Relaxed crystal structures

Ti47ReIn16 (Cm), relaxed in r2SCAN:
{"group": "Cm", "cell": {"a": 11.715, "b": 19.039, "c": 11.705, "beta": 116.66}, "sites": [["Ti", "2a", 0, 0, 0], ["Ti", "2a", 0.0041, 0, 0.5026], ["Ti", "2a", 0.0117, 0, 0.745], ["Ti", "2a", 0.019, 0, 0.2467], ["Ti", "2a", 0.2601, 0, 0.4888], ["Ti", "2a", 0.265, 0, 0.9892], ["Ti", "2a", 0.5041, 0, 0.507], ["Ti", "2a", 0.5108, 0, 0.7572], ["Ti", "2a", 0.5168, 0, 0.2399], ["Ti", "2a", 0.7486, 0, 0.9922], ["Ti", "2a", 0.7603, 0, 0.4932], ["Ti", "4b", 0.0033, 0.2499, 0.9999], ["Ti", "4b", 0.0053, 0.2502, 0.5025], ["Ti", "4b", 0.0131, 0.2493, 0.7456], ["Ti", "4b", 0.019, 0.2508, 0.247], ["Ti", "4b", 0.1043, 0.125, 0.6584], ["Ti", "4b", 0.1038, 0.3791, 0.1506], ["Ti", "4b", 0.105, 0.3749, 0.659], ["Ti", "4b", 0.1068, 0.1254, 0.1576], ["Ti", "4b", 0.2576, 0.249, 0.9879], ["Ti", "4b", 0.2596, 0.2506, 0.4907], ["Ti", "4b", 0.3463, 0.1256, 0.3984], ["Ti", "4b", 0.3467, 0.375, 0.4017], ["Ti", "4b", 0.3492, 0.3748, 0.9021], ["Ti", "4b", 0.3559, 0.1207, 0.9027], ["Ti", "4b", 0.3587, 0.375, 0.6492], ["Ti", "4b", 0.3598, 0.1247, 0.6438], ["Ti", "4b", 0.3606, 0.1254, 0.1439], ["Ti", "4b", 0.363, 0.3749, 0.1455], ["Re", "2a", 0.4966, 0, 0.0079], ["In", "2a", 0.2602, 0, 0.7359], ["In", "2a", 0.2678, 0, 0.239], ["In", "2a", 0.7613, 0, 0.7437], ["In", "2a", 0.7709, 0, 0.2441], ["In", "4b", 0.0972, 0.3759, 0.4062], ["In", "4b", 0.0977, 0.1252, 0.4072], ["In", "4b", 0.1004, 0.1242, 0.9075], ["In", "4b", 0.1002, 0.3736, 0.9062], ["In", "4b", 0.2646, 0.2488, 0.7415], ["In", "4b", 0.2664, 0.2514, 0.2389]]}

Ti3In (P21/m), relaxed in r2SCAN:
{"group": "P2_1/m", "cell": {"a": 5.822, "b": 4.771, "c": 10.546, "beta": 92.08}, "sites": [["Ti", "2e", 0.0024, 0.25, 0.1711], ["Ti", "2e", 0.0284, 0.25, 0.6808], ["Ti", "2e", 0.2588, 0.25, 0.9286], ["Ti", "2e", 0.508, 0.25, 0.668], ["Ti", "2e", 0.5302, 0.25, 0.1802], ["Ti", "2e", 0.7435, 0.25, 0.4257], ["In", "2e", 0.2429, 0.25, 0.4175], ["In", "2e", 0.7529, 0.25, 0.9166]]}

Ti47ReIn16 (Cm), relaxed in PBEsol:
{"group": "Cm", "cell": {"a": 11.619, "b": 18.899, "c": 11.619, "beta": 119.26}, "sites": [["Ti", "2a", 0, 0, 0], ["Ti", "2a", 0.0002, 0, 0.5023], ["Ti", "2a", 0.2432, 0, 0.7589], ["Ti", "2a", 0.2455, 0, 0.5059], ["Ti", "2a", 0.2489, 0, 0.2489], ["Ti", "2a", 0.4897, 0, 0.0052], ["Ti", "2a", 0.4988, 0, 0.5034], ["Ti", "2a", 0.7428, 0, 0.0035], ["Ti", "2a", 0.7454, 0, 0.7502], ["Ti", "2a", 0.7456, 0, 0.5034], ["Ti", "2a", 0.7471, 0, 0.2489], ["Ti", "4b", 0.0805, 0.3753, 0.9192], ["Ti", "4b", 0.0817, 0.1252, 0.4166], ["Ti", "4b", 0.0821, 0.1256, 0.6627], ["Ti", "4b", 0.082, 0.3752, 0.4195], ["Ti", "4b", 0.0818, 0.3754, 0.667], ["Ti", "4b", 0.0835, 0.1223, 0.9163], ["Ti", "4b", 0.0851, 0.1251, 0.1637], ["Ti", "4b", 0.0864, 0.3746, 0.1666], ["Ti", "4b", 0.2452, 0.2493, 0.0034], ["Ti", "4b", 0.2459, 0.2501, 0.5034], ["Ti", "4b", 0.2463, 0.2501, 0.7511], ["Ti", "4b", 0.2474, 0.2497, 0.2507], ["Ti", "4b", 0.3295, 0.1245, 0.6683], ["Ti", "4b", 0.3292, 0.3751, 0.6669], ["Ti", "4b", 0.3324, 0.3746, 0.1674], ["Ti", "4b", 0.3328, 0.1222, 0.1655], ["Ti", "4b", 0.4975, 0.2501, 0.0019], ["Ti", "4b", 0.4986, 0.2497, 0.5021], ["Re", "2a", 0.2325, 0, 0.0164], ["In", "2a", 0.4951, 0, 0.7538], ["In", "2a", 0.5006, 0, 0.2532], ["In", "2a", 0.9956, 0, 0.7485], ["In", "2a", 0.9988, 0, 0.2501], ["In", "4b", 0.3303, 0.1249, 0.9185], ["In", "4b", 0.3309, 0.1247, 0.4177], ["In", "4b", 0.3314, 0.3751, 0.4176], ["In", "4b", 0.331, 0.3752, 0.9181], ["In", "4b", 0.4971, 0.2502, 0.7518], ["In", "4b", 0.4979, 0.2495, 0.251]]}

Ti47In16Sn (Cm), relaxed in r2SCAN:
{"group": "Cm", "cell": {"a": 11.905, "b": 19.197, "c": 11.762, "beta": 119.05}, "sites": [["Ti", "2a", 0, 0, 0], ["Ti", "2a", 0.0013, 0, 0.4983], ["Ti", "2a", 0.2462, 0, 0.9995], ["Ti", "2a", 0.2469, 0, 0.4999], ["Ti", "2a", 0.2481, 0, 0.2464], ["Ti", "2a", 0.2497, 0, 0.7472], ["Ti", "2a", 0.5019, 0, 0.4986], ["Ti", "2a", 0.5065, 0, 0.0034], ["Ti", "2a", 0.7454, 0, 0.7438], ["Ti", "2a", 0.7466, 0, 0.4992], ["Ti", "2a", 0.7484, 0, 0.2465], ["Ti", "4b", 0.0014, 0.2493, 0.4986], ["Ti", "4b", 0.0031, 0.2516, 0.9995], ["Ti", "4b", 0.0879, 0.1251, 0.416], ["Ti", "4b", 0.0884, 0.3741, 0.9148], ["Ti", "4b", 0.0885, 0.373, 0.66], ["Ti", "4b", 0.0892, 0.3744, 0.1681], ["Ti", "4b", 0.0891, 0.3749, 0.4163], ["Ti", "4b", 0.0897, 0.1243, 0.9179], ["Ti", "4b", 0.0908, 0.1239, 0.665], ["Ti", "4b", 0.0947, 0.1261, 0.1654], ["Ti", "4b", 0.2463, 0.2503, 0.4988], ["Ti", "4b", 0.2471, 0.2481, 0.7449], ["Ti", "4b", 0.247, 0.25, 0.9989], ["Ti", "4b", 0.2495, 0.2502, 0.2478], ["Ti", "4b", 0.3339, 0.3733, 0.1643], ["Ti", "4b", 0.3353, 0.3757, 0.6645], ["Ti", "4b", 0.3367, 0.1251, 0.1659], ["Ti", "4b", 0.3369, 0.1254, 0.6659], ["In", "2a", 0.0064, 0, 0.2524], ["In", "2a", 0.4954, 0, 0.7409], ["In", "2a", 0.4994, 0, 0.2481], ["In", "2a", 0.9994, 0, 0.7482], ["In", "4b", 0.3378, 0.1251, 0.4164], ["In", "4b", 0.3377, 0.3753, 0.4161], ["In", "4b", 0.3388, 0.1242, 0.9173], ["In", "4b", 0.3392, 0.3708, 0.9133], ["In", "4b", 0.4997, 0.2504, 0.2475], ["In", "4b", 0.4995, 0.251, 0.7473], ["Sn", "2a", 0.7512, 0, 0.0001]]}

Ti47MnIn16 (Cm), relaxed in r2SCAN:
{"group": "Cm", "cell": {"a": 11.951, "b": 19.119, "c": 11.788, "beta": 120.07}, "sites": [["Ti", "2a", 0, 0, 0], ["Ti", "2a", 0.0001, 0, 0.4974], ["Ti", "2a", 0.0025, 0, 0.2604], ["Ti", "2a", 0.2484, 0, 0.0031], ["Ti", "2a", 0.2518, 0, 0.5064], ["Ti", "2a", 0.4989, 0, 0.7585], ["Ti", "2a", 0.5002, 0, 0.2555], ["Ti", "2a", 0.5005, 0, 0.9964], ["Ti", "2a", 0.5024, 0, 0.5017], ["Ti", "2a", 0.7502, 0, 0.5049], ["Ti", "2a", 0.9961, 0, 0.7538], ["Ti", "4b", 0.1565, 0.3765, 0.075], ["Ti", "4b", 0.1559, 0.3768, 0.8378], ["Ti", "4b", 0.1566, 0.1252, 0.8346], ["Ti", "4b", 0.1573, 0.3754, 0.3344], ["Ti", "4b", 0.1577, 0.1245, 0.3346], ["Ti", "4b", 0.158, 0.1245, 0.0788], ["Ti", "4b", 0.1593, 0.1252, 0.5782], ["Ti", "4b", 0.1604, 0.3758, 0.5805], ["Ti", "4b", 0.2487, 0.2501, 0.5042], ["Ti", "4b", 0.2497, 0.2506, 0.0037], ["Ti", "4b", 0.4024, 0.1261, 0.8268], ["Ti", "4b", 0.4082, 0.1249, 0.3302], ["Ti", "4b", 0.4083, 0.3743, 0.3305], ["Ti", "4b", 0.4102, 0.3739, 0.8283], ["Ti", "4b", 0.4957, 0.2498, 0.7542], ["Ti", "4b", 0.4974, 0.25, 0.9977], ["Ti", "4b", 0.4976, 0.2498, 0.2545], ["Ti", "4b", 0.4988, 0.2495, 0.4974], ["Mn", "2a", 0.7485, 0, 0.0048], ["In", "2a", 0.2432, 0, 0.7509], ["In", "2a", 0.2457, 0, 0.2522], ["In", "2a", 0.7464, 0, 0.2518], ["In", "2a", 0.7472, 0, 0.7554], ["In", "4b", 0.2419, 0.251, 0.7508], ["In", "4b", 0.2432, 0.2502, 0.2501], ["In", "4b", 0.4121, 0.1249, 0.082], ["In", "4b", 0.4119, 0.3764, 0.0822], ["In", "4b", 0.4133, 0.1249, 0.583], ["In", "4b", 0.413, 0.3748, 0.5815]]}

Ti47AuIn16 (Cm), relaxed in r2SCAN:
{"group": "Cm", "cell": {"a": 11.972, "b": 19.131, "c": 11.882, "beta": 120.74}, "sites": [["Ti", "2a", 0, 0, 0], ["Ti", "2a", -0.0024, 0, 0.5018], ["Ti", "2a", 0.0023, 0, 0.26], ["Ti", "2a", 0.2482, 0, 0.0038], ["Ti", "2a", 0.2444, 0, 0.5035], ["Ti", "2a", 0.4993, 0, 0.7622], ["Ti", "2a", 0.5022, 0, 0.2572], ["Ti", "2a", 0.5022, 0, 0.9976], ["Ti", "2a", 0.4997, 0, 0.5051], ["Ti", "2a", 0.7455, 0, 0.5031], ["Ti", "2a", 0.9979, 0, 0.7554], ["Ti", "4b", 0.16, 0.3763, 0.0756], ["Ti", "4b", 0.1585, 0.3763, 0.8379], ["Ti", "4b", 0.1617, 0.1252, 0.8369], ["Ti", "4b", 0.1646, 0.3757, 0.3343], ["Ti", "4b", 0.1647, 0.1247, 0.3346], ["Ti", "4b", 0.1637, 0.1254, 0.0799], ["Ti", "4b", 0.1627, 0.1251, 0.5807], ["Ti", "4b", 0.1636, 0.3759, 0.5831], ["Ti", "4b", 0.244, 0.2502, 0.503], ["Ti", "4b", 0.2501, 0.2508, 0.0041], ["Ti", "4b", 0.406, 0.1265, 0.8303], ["Ti", "4b", 0.4171, 0.1248, 0.335], ["Ti", "4b", 0.4192, 0.3736, 0.338], ["Ti", "4b", 0.4148, 0.375, 0.8329], ["Ti", "4b", 0.4983, 0.2496, 0.7587], ["Ti", "4b", 0.4981, 0.2501, 1.0002], ["Ti", "4b", 0.4994, 0.2492, 0.2568], ["Ti", "4b", 0.4968, 0.2492, 0.5015], ["Au", "2a", 0.7529, 0, 0.0062], ["In", "2a", 0.2451, 0, 0.7531], ["In", "2a", 0.2482, 0, 0.2532], ["In", "2a", 0.7508, 0, 0.2553], ["In", "2a", 0.7482, 0, 0.7538], ["In", "4b", 0.2438, 0.2511, 0.7527], ["In", "4b", 0.2466, 0.2504, 0.2519], ["In", "4b", 0.4157, 0.1246, 0.084], ["In", "4b", 0.4164, 0.3744, 0.0854], ["In", "4b", 0.4143, 0.1248, 0.5851], ["In", "4b", 0.4149, 0.3746, 0.5844]]}

Ti47TaIn16 (Cm), relaxed in r2SCAN:
{"group": "Cm", "cell": {"a": 11.836, "b": 19.09, "c": 11.624, "beta": 116.87}, "sites": [["Ti", "2a", 0, 0, 0], ["Ti", "2a", 0.0005, 0, 0.5003], ["Ti", "2a", 0.0137, 0, 0.7436], ["Ti", "2a", 0.0144, 0, 0.2431], ["Ti", "2a", 0.2558, 0, 0.4852], ["Ti", "2a", 0.2558, 0, 0.9842], ["Ti", "2a", 0.5009, 0, 0.5013], ["Ti", "2a", 0.5126, 0, 0.7468], ["Ti", "2a", 0.5166, 0, 0.2469], ["Ti", "2a", 0.7512, 0, 0.9865], ["Ti", "2a", 0.7545, 0, 0.4873], ["Ti", "4b", 0.0006, 0.2494, 1.0001], ["Ti", "4b", 0.0005, 0.2498, 0.5002], ["Ti", "4b", 0.0128, 0.2498, 0.7429], ["Ti", "4b", 0.0141, 0.2498, 0.2434], ["Ti", "4b", 0.1111, 0.125, 0.663], ["Ti", "4b", 0.1115, 0.376, 0.161], ["Ti", "4b", 0.1114, 0.3752, 0.6629], ["Ti", "4b", 0.1126, 0.125, 0.1637], ["Ti", "4b", 0.2542, 0.2501, 0.9869], ["Ti", "4b", 0.2547, 0.25, 0.486], ["Ti", "4b", 0.3522, 0.125, 0.4051], ["Ti", "4b", 0.3523, 0.3753, 0.4058], ["Ti", "4b", 0.3526, 0.3752, 0.9063], ["Ti", "4b", 0.3529, 0.1242, 0.9042], ["Ti", "4b", 0.3655, 0.375, 0.6491], ["Ti", "4b", 0.3652, 0.1252, 0.6479], ["Ti", "4b", 0.3668, 0.1248, 0.1479], ["Ti", "4b", 0.366, 0.3748, 0.1488], ["Ta", "2a", 0.4987, 0, 0.0049], ["In", "2a", 0.2649, 0, 0.7377], ["In", "2a", 0.267, 0, 0.2387], ["In", "2a", 0.7657, 0, 0.741], ["In", "2a", 0.7677, 0, 0.2413], ["In", "4b", 0.1002, 0.3747, 0.4093], ["In", "4b", 0.1, 0.1248, 0.4093], ["In", "4b", 0.1004, 0.1249, 0.9095], ["In", "4b", 0.1, 0.3745, 0.9085], ["In", "4b", 0.2656, 0.2501, 0.7399], ["In", "4b", 0.2664, 0.2502, 0.2399]]}

Ti47WIn16 (Cm), relaxed in r2SCAN:
{"group": "Cm", "cell": {"a": 11.723, "b": 19.06, "c": 11.714, "beta": 116.75}, "sites": [["Ti", "2a", 0, 0, 0], ["Ti", "2a", 0.002, 0, 0.499], ["Ti", "2a", 0.2432, 0, 0.7414], ["Ti", "2a", 0.2501, 0, 0.2429], ["Ti", "2a", 0.2574, 0, 0.4857], ["Ti", "2a", 0.2618, 0, 0.9883], ["Ti", "2a", 0.5017, 0, 0.4954], ["Ti", "2a", 0.5124, 0, 0.9967], ["Ti", "2a", 0.7444, 0, 0.7456], ["Ti", "2a", 0.7508, 0, 0.2334], ["Ti", "2a", 0.7575, 0, 0.4822], ["Ti", "4b", 0.0021, 0.2504, 0.4975], ["Ti", "4b", 0.0048, 0.2494, 0.0001], ["Ti", "4b", 0.1558, 0.1253, 0.8308], ["Ti", "4b", 0.1575, 0.375, 0.3295], ["Ti", "4b", 0.1572, 0.3782, 0.8357], ["Ti", "4b", 0.1581, 0.1249, 0.3298], ["Ti", "4b", 0.2435, 0.2507, 0.7416], ["Ti", "4b", 0.2492, 0.2495, 0.2428], ["Ti", "4b", 0.2567, 0.2502, 0.4857], ["Ti", "4b", 0.2591, 0.2498, 0.9887], ["Ti", "4b", 0.3996, 0.125, 0.8428], ["Ti", "4b", 0.4014, 0.3749, 0.8444], ["Ti", "4b", 0.4028, 0.3752, 0.3437], ["Ti", "4b", 0.4037, 0.1251, 0.3391], ["Ti", "4b", 0.4085, 0.3783, 0.0865], ["Ti", "4b", 0.4134, 0.1252, 0.0864], ["Ti", "4b", 0.4153, 0.125, 0.5862], ["Ti", "4b", 0.4155, 0.3746, 0.5892], ["W", "2a", 0.7641, 0, 0.9814], ["In", "2a", 0.0009, 0, 0.2511], ["In", "2a", 0.4921, 0, 0.7448], ["In", "2a", 0.5005, 0, 0.2451], ["In", "2a", 0.9946, 0, 0.7491], ["In", "4b", 0.1624, 0.1246, 0.0809], ["In", "4b", 0.1626, 0.374, 0.0819], ["In", "4b", 0.1644, 0.1252, 0.5811], ["In", "4b", 0.1648, 0.3755, 0.5817], ["In", "4b", 0.4954, 0.249, 0.7489], ["In", "4b", 0.4982, 0.2508, 0.2472]]}

Ti47CrIn16 (Cm), relaxed in r2SCAN:
{"group": "Cm", "cell": {"a": 11.86, "b": 19.073, "c": 11.614, "beta": 117.03}, "sites": [["Ti", "2a", 0, 0, 0], ["Ti", "2a", 0.0005, 0, 0.4976], ["Ti", "2a", 0.0132, 0, 0.7412], ["Ti", "2a", 0.0139, 0, 0.2399], ["Ti", "2a", 0.2571, 0, 0.4862], ["Ti", "2a", 0.2569, 0, 0.9859], ["Ti", "2a", 0.5011, 0, 0.4967], ["Ti", "2a", 0.5025, 0, 0.9972], ["Ti", "2a", 0.5144, 0, 0.7419], ["Ti", "2a", 0.5163, 0, 0.2433], ["Ti", "2a", 0.7539, 0, 0.4828], ["Ti", "4b", 0.0015, 0.2498, 0.9974], ["Ti", "4b", 0.0019, 0.2496, 0.4988], ["Ti", "4b", 0.0152, 0.2494, 0.2406], ["Ti", "4b", 0.0156, 0.2499, 0.7423], ["Ti", "4b", 0.111, 0.3752, 0.1617], ["Ti", "4b", 0.1117, 0.3756, 0.6616], ["Ti", "4b", 0.113, 0.1255, 0.6621], ["Ti", "4b", 0.1156, 0.1259, 0.1638], ["Ti", "4b", 0.2558, 0.2493, 0.484], ["Ti", "4b", 0.2556, 0.2497, 0.9842], ["Ti", "4b", 0.3534, 0.1256, 0.4042], ["Ti", "4b", 0.3535, 0.1256, 0.9034], ["Ti", "4b", 0.3532, 0.376, 0.4041], ["Ti", "4b", 0.354, 0.3758, 0.9061], ["Ti", "4b", 0.3665, 0.1255, 0.6482], ["Ti", "4b", 0.3663, 0.3771, 0.1453], ["Ti", "4b", 0.3675, 0.1248, 0.148], ["Ti", "4b", 0.3672, 0.3752, 0.6482], ["Cr", "2a", 0.7572, 0, 0.9835], ["In", "2a", 0.2672, 0, 0.2387], ["In", "2a", 0.2668, 0, 0.7388], ["In", "2a", 0.7657, 0, 0.2355], ["In", "2a", 0.7658, 0, 0.7374], ["In", "4b", 0.1007, 0.1246, 0.4075], ["In", "4b", 0.1012, 0.1245, 0.9085], ["In", "4b", 0.1011, 0.3743, 0.4082], ["In", "4b", 0.1021, 0.3752, 0.9088], ["In", "4b", 0.2675, 0.2507, 0.7383], ["In", "4b", 0.2684, 0.2511, 0.2381]]}

Ti47MoIn16 (Cm), relaxed in r2SCAN:
{"group": "Cm", "cell": {"a": 11.726, "b": 19.063, "c": 11.718, "beta": 116.83}, "sites": [["Ti", "2a", 0, 0, 0], ["Ti", "2a", 0.0027, 0, 0.4995], ["Ti", "2a", 0.2439, 0, 0.742], ["Ti", "2a", 0.2506, 0, 0.2437], ["Ti", "2a", 0.2581, 0, 0.4862], ["Ti", "2a", 0.2619, 0, 0.989], ["Ti", "2a", 0.5022, 0, 0.4961], ["Ti", "2a", 0.5119, 0, 0.9978], ["Ti", "2a", 0.7454, 0, 0.7468], ["Ti", "2a", 0.7511, 0, 0.2345], ["Ti", "2a", 0.7582, 0, 0.4827], ["Ti", "4b", 0.0026, 0.2504, 0.4981], ["Ti", "4b", 0.0052, 0.2494, 0.0008], ["Ti", "4b", 0.1568, 0.1253, 0.8313], ["Ti", "4b", 0.1579, 0.3749, 0.3299], ["Ti", "4b", 0.158, 0.3778, 0.8357], ["Ti", "4b", 0.1589, 0.125, 0.3304], ["Ti", "4b", 0.244, 0.2506, 0.7422], ["Ti", "4b", 0.2496, 0.2495, 0.2433], ["Ti", "4b", 0.2572, 0.2503, 0.4862], ["Ti", "4b", 0.2595, 0.2498, 0.9892], ["Ti", "4b", 0.4009, 0.125, 0.8433], ["Ti", "4b", 0.4024, 0.3748, 0.8447], ["Ti", "4b", 0.4032, 0.3754, 0.3434], ["Ti", "4b", 0.4044, 0.1251, 0.3394], ["Ti", "4b", 0.4094, 0.378, 0.0868], ["Ti", "4b", 0.4139, 0.1252, 0.0868], ["Ti", "4b", 0.4159, 0.125, 0.5866], ["Ti", "4b", 0.4163, 0.3747, 0.5893], ["Mo", "2a", 0.7658, 0, 0.9808], ["In", "2a", 0.0013, 0, 0.2512], ["In", "2a", 0.4932, 0, 0.7458], ["In", "2a", 0.5009, 0, 0.2458], ["In", "2a", 0.9952, 0, 0.7495], ["In", "4b", 0.1629, 0.1245, 0.0813], ["In", "4b", 0.1633, 0.3741, 0.0821], ["In", "4b", 0.1652, 0.1252, 0.5815], ["In", "4b", 0.1656, 0.3755, 0.5822], ["In", "4b", 0.496, 0.2491, 0.7494], ["In", "4b", 0.4986, 0.2508, 0.2477]]}

Ti47In16Sb (Cm), relaxed in r2SCAN:
{"group": "Cm", "cell": {"a": 11.875, "b": 19.201, "c": 11.778, "beta": 118.89}, "sites": [["Ti", "2a", 0, 0, 0], ["Ti", "2a", 0.0003, 0, 0.5003], ["Ti", "2a", 0.0031, 0, 0.2458], ["Ti", "2a", 0.0053, 0, 0.7485], ["Ti", "2a", 0.2574, 0, 0.4984], ["Ti", "2a", 0.2636, 0, 0.0046], ["Ti", "2a", 0.5002, 0, 0.7487], ["Ti", "2a", 0.5009, 0, 0.5007], ["Ti", "2a", 0.5046, 0, 0.2492], ["Ti", "2a", 0.7513, 0, 0.9999], ["Ti", "2a", 0.7554, 0, 0.4987], ["Ti", "4b", 0.0011, 0.2472, 0.7438], ["Ti", "4b", 0.0022, 0.2497, 0.9988], ["Ti", "4b", 0.0052, 0.2501, 0.2493], ["Ti", "4b", 0.0846, 0.374, 0.1607], ["Ti", "4b", 0.0897, 0.3759, 0.6631], ["Ti", "4b", 0.0914, 0.1252, 0.1652], ["Ti", "4b", 0.0914, 0.1256, 0.6646], ["Ti", "4b", 0.2552, 0.2507, 0.4982], ["Ti", "4b", 0.261, 0.2469, 0.0003], ["Ti", "4b", 0.3409, 0.375, 0.4141], ["Ti", "4b", 0.3426, 0.1253, 0.4143], ["Ti", "4b", 0.3429, 0.1258, 0.168], ["Ti", "4b", 0.3436, 0.1251, 0.91], ["Ti", "4b", 0.3439, 0.1271, 0.6588], ["Ti", "4b", 0.3445, 0.3756, 0.9167], ["Ti", "4b", 0.3456, 0.3765, 0.6639], ["Ti", "4b", 0.349, 0.3741, 0.163], ["Ti", "4b", 0.4999, 0.2498, 0.4983], ["In", "2a", 0.2474, 0, 0.7376], ["In", "2a", 0.2541, 0, 0.2479], ["In", "2a", 0.7538, 0, 0.7488], ["In", "2a", 0.7631, 0, 0.2541], ["In", "4b", 0.0918, 0.1247, 0.4156], ["In", "4b", 0.0918, 0.3753, 0.4154], ["In", "4b", 0.0943, 0.1239, 0.9168], ["In", "4b", 0.0955, 0.3682, 0.9115], ["In", "4b", 0.2536, 0.251, 0.2466], ["In", "4b", 0.254, 0.2511, 0.7465], ["Sb", "2a", 0.5051, 0, 0.0021]]}

Ti47AgIn16 (Cm), relaxed in r2SCAN:
{"group": "Cm", "cell": {"a": 11.768, "b": 19.094, "c": 11.803, "beta": 118}, "sites": [["Ti", "2a", 0, 0, 0], ["Ti", "2a", 0.0005, 0, 0.7564], ["Ti", "2a", 0.0085, 0, 0.5027], ["Ti", "2a", 0.2469, 0, 0.2458], ["Ti", "2a", 0.2583, 0, 0.7525], ["Ti", "2a", 0.4879, 0, 0.2536], ["Ti", "2a", 0.4935, 0, 0.99], ["Ti", "2a", 0.5036, 0, 0.4959], ["Ti", "2a", 0.7467, 0, 0.2425], ["Ti", "2a", 0.7564, 0, 0.7482], ["Ti", "2a", 0.9883, 0, 0.2562], ["Ti", "4b", 0.0062, 0.2493, 0.5016], ["Ti", "4b", 0.079, 0.3762, 0.9112], ["Ti", "4b", 0.0846, 0.1254, 0.9145], ["Ti", "4b", 0.089, 0.125, 0.4154], ["Ti", "4b", 0.0889, 0.3751, 0.4147], ["Ti", "4b", 0.2462, 0.2507, 0.2459], ["Ti", "4b", 0.2507, 0.2498, 0.7456], ["Ti", "4b", 0.3283, 0.1256, 0.158], ["Ti", "4b", 0.3286, 0.3756, 0.1575], ["Ti", "4b", 0.3327, 0.1272, 0.9098], ["Ti", "4b", 0.3351, 0.3753, 0.6599], ["Ti", "4b", 0.337, 0.1242, 0.6656], ["Ti", "4b", 0.34, 0.3743, 0.905], ["Ti", "4b", 0.3462, 0.1257, 0.4022], ["Ti", "4b", 0.3467, 0.3754, 0.4037], ["Ti", "4b", 0.4872, 0.2502, 0.2549], ["Ti", "4b", 0.4982, 0.2498, 0.756], ["Ti", "4b", 0.4996, 0.25, 0.0001], ["Ag", "2a", 0.5049, 0, 0.7448], ["In", "2a", 0.2496, 0, 0.9979], ["In", "2a", 0.2534, 0, 0.4937], ["In", "2a", 0.7511, 0, 0.9954], ["In", "2a", 0.7539, 0, 0.4944], ["In", "4b", 0.0806, 0.3756, 0.1634], ["In", "4b", 0.0816, 0.1251, 0.1651], ["In", "4b", 0.0858, 0.1247, 0.6641], ["In", "4b", 0.0861, 0.3747, 0.6625], ["In", "4b", 0.2482, 0.2518, 0.9968], ["In", "4b", 0.2544, 0.2496, 0.4963]]}
